Relaxed structures from a DFT study of CCN adsorbed on Ni/Si-terminated NiSi(111)

They can include metastable forms and reference structures, such as a clean host or a free molecule. Learned potentials proposed many of the starting structures, and made any amorphous part.

A slab (C2NNi42Si48), relaxed in rev-vdW-DF2 with the first 51 atoms held:
93
Lattice="12.2077 0 0 -3.6401 9.4845 0 0 0 22.5" pbc="T T F"
Si 10.925 0.632 6
Si 5.643 3.794 6
Si 0.36 6.955 6
Ni 10.224 2.833 6.214
Ni 4.942 5.995 6.214
Ni -0.341 9.156 6.214
Si 5.426 0.475 6.349
Si 0.144 3.637 6.349
Si 7.069 6.798 6.349
Si 1.746 1.488 6.425
Si 8.671 4.65 6.425
Si 3.389 7.811 6.425
Ni 3.874 2.291 6.56
Ni -1.409 5.453 6.56
Ni 5.516 8.614 6.56
Si 8.455 1.331 6.774
Si 3.172 4.492 6.774
Si -2.11 7.654 6.774
Ni 6.365 2.25 7.511
Ni 1.083 5.412 7.511
Ni 8.008 8.573 7.511
Ni -0.119 1.743 7.78
Ni 6.806 4.905 7.78
Ni 1.523 8.066 7.78
Si 9.998 2.662 8.517
Si 4.716 5.824 8.517
Si -0.567 8.985 8.517
Ni 2.372 1.702 8.731
Ni 9.297 4.863 8.731
Ni 4.015 8.025 8.731
Si 6.102 0.357 8.942
Si 4.499 2.505 8.866
Si 0.82 3.518 8.942
Si -0.783 5.667 8.866
Si 7.745 6.68 8.942
Si 6.142 8.828 8.866
Ni 8.229 1.16 9.077
Ni 2.947 4.321 9.077
Ni -2.336 7.483 9.077
Si 0.603 0.2 9.291
Si 7.528 3.361 9.291
Si 2.246 6.522 9.291
Ni 10.721 1.119 10.028
Ni 5.438 4.28 10.028
Ni 0.156 7.441 10.028
Ni 4.236 0.612 10.297
Ni -1.046 3.773 10.297
Ni 5.879 6.934 10.297
Si 2.147 1.531 11.033
Si 9.072 4.692 11.033
Si 3.789 7.854 11.033
Ni 1.428 3.734 11.229
Ni 8.34 6.89 11.232
Ni 6.725 0.567 11.272
Si 8.876 1.361 11.427
Si 5.211 2.385 11.406
Si 3.585 4.532 11.402
Si -1.736 7.685 11.385
Si -0.149 5.55 11.488
Si 6.816 8.703 11.489
Ni 0.384 0.049 11.624
Ni 7.331 3.177 11.589
Ni 2.019 6.302 11.554
Si -0.312 2.249 11.815
Si 6.577 5.388 11.809
Si 1.341 8.526 11.808
Ni -0.755 9.421 12.455
Ni 3.346 2.566 12.65
Ni 9.811 3.174 12.568
Ni 4.384 6.265 12.734
Ni -2.062 5.848 12.838
Ni 4.932 8.949 12.855
Ni 5.786 2.475 13.634
Si 1.081 3.892 13.565
Si 8.114 6.607 13.626
Si 6.542 0.264 13.662
Ni 0.343 5.97 13.719
Ni 7.323 8.901 13.732
Si 7.887 3.259 13.948
Si 2.484 6.765 13.865
Si 9.541 1.3 14.047
Ni -0.435 2.1 14.049
Si 4.269 4.21 14.05
Ni 6.383 5.034 14.009
Ni 1.008 8.398 14.033
Si -2.733 9.396 14.031
Si -1.141 7.671 14.059
Si 4.094 1.058 14.281
Si 5.817 7.277 14.305
Si -1.239 4.282 14.356
C 2.623 3.391 14.465
N 1.257 1.417 14.843
C 2.483 2.006 14.767

A slab (C2NNi42Si48), relaxed in rev-vdW-DF2 with the first 51 atoms held:
93
Lattice="12.2077 0 0 -3.6401 9.4845 0 0 0 22.5" pbc="T T F"
Si 10.925 0.632 6
Si 5.643 3.794 6
Si 0.36 6.955 6
Ni 10.224 2.833 6.214
Ni 4.942 5.995 6.214
Ni -0.341 9.156 6.214
Si 5.426 0.475 6.349
Si 0.144 3.637 6.349
Si 7.069 6.798 6.349
Si 1.746 1.488 6.425
Si 8.671 4.65 6.425
Si 3.389 7.811 6.425
Ni 3.874 2.291 6.56
Ni -1.409 5.453 6.56
Ni 5.516 8.614 6.56
Si 8.455 1.331 6.774
Si 3.172 4.492 6.774
Si -2.11 7.654 6.774
Ni 6.365 2.25 7.511
Ni 1.083 5.412 7.511
Ni 8.008 8.573 7.511
Ni -0.119 1.743 7.78
Ni 6.806 4.905 7.78
Ni 1.523 8.066 7.78
Si 9.998 2.662 8.517
Si 4.716 5.824 8.517
Si -0.567 8.985 8.517
Ni 2.372 1.702 8.731
Ni 9.297 4.863 8.731
Ni 4.015 8.025 8.731
Si 6.102 0.357 8.942
Si 4.499 2.505 8.866
Si 0.82 3.518 8.942
Si -0.783 5.667 8.866
Si 7.745 6.68 8.942
Si 6.142 8.828 8.866
Ni 8.229 1.16 9.077
Ni 2.947 4.321 9.077
Ni -2.336 7.483 9.077
Si 0.603 0.2 9.291
Si 7.528 3.361 9.291
Si 2.246 6.522 9.291
Ni 10.721 1.119 10.028
Ni 5.438 4.28 10.028
Ni 0.156 7.441 10.028
Ni 4.236 0.612 10.297
Ni -1.046 3.773 10.297
Ni 5.879 6.934 10.297
Si 2.147 1.531 11.033
Si 9.072 4.692 11.033
Si 3.789 7.854 11.033
Ni 1.447 3.722 11.214
Ni 6.708 0.567 11.3
Ni 8.343 6.895 11.301
Si 8.855 1.359 11.409
Si 3.587 4.536 11.422
Si -1.702 7.655 11.42
Si 6.835 8.718 11.394
Si 5.146 2.388 11.47
Ni 7.301 3.151 11.546
Si -0.105 5.525 11.503
Ni 0.413 0.01 11.577
Ni 2.025 6.328 11.571
Si -0.305 2.232 11.792
Si 6.596 5.363 11.779
Si 1.322 8.528 11.792
Ni -0.764 9.465 12.531
Ni 4.469 6.325 12.607
Ni 9.722 3.109 12.674
Ni 4.993 8.892 12.732
Ni 3.262 2.633 12.84
Ni -1.993 5.746 12.862
Si 1.266 3.487 13.614
Ni 7.464 8.755 13.574
Si 6.446 0.397 13.699
Ni 5.7 2.607 13.678
Ni 0.436 5.723 13.735
Si 8.194 6.498 13.685
Si 0.982 0.042 13.936
Si 9.648 1.114 13.946
Si 7.813 3.482 13.853
Si 2.557 6.465 13.946
Ni -0.45 1.86 13.991
Si 4.121 4.427 14.041
Ni 6.301 5.07 13.964
Si -1.063 7.57 14.023
Ni 1.127 8.252 13.998
Si 4.129 0.982 14.281
Si -1.054 4.083 14.295
Si 5.878 7.247 14.259
C 8.051 0.352 14.679
C 4.71 8.797 15.477
N 5.19 7.769 15.926
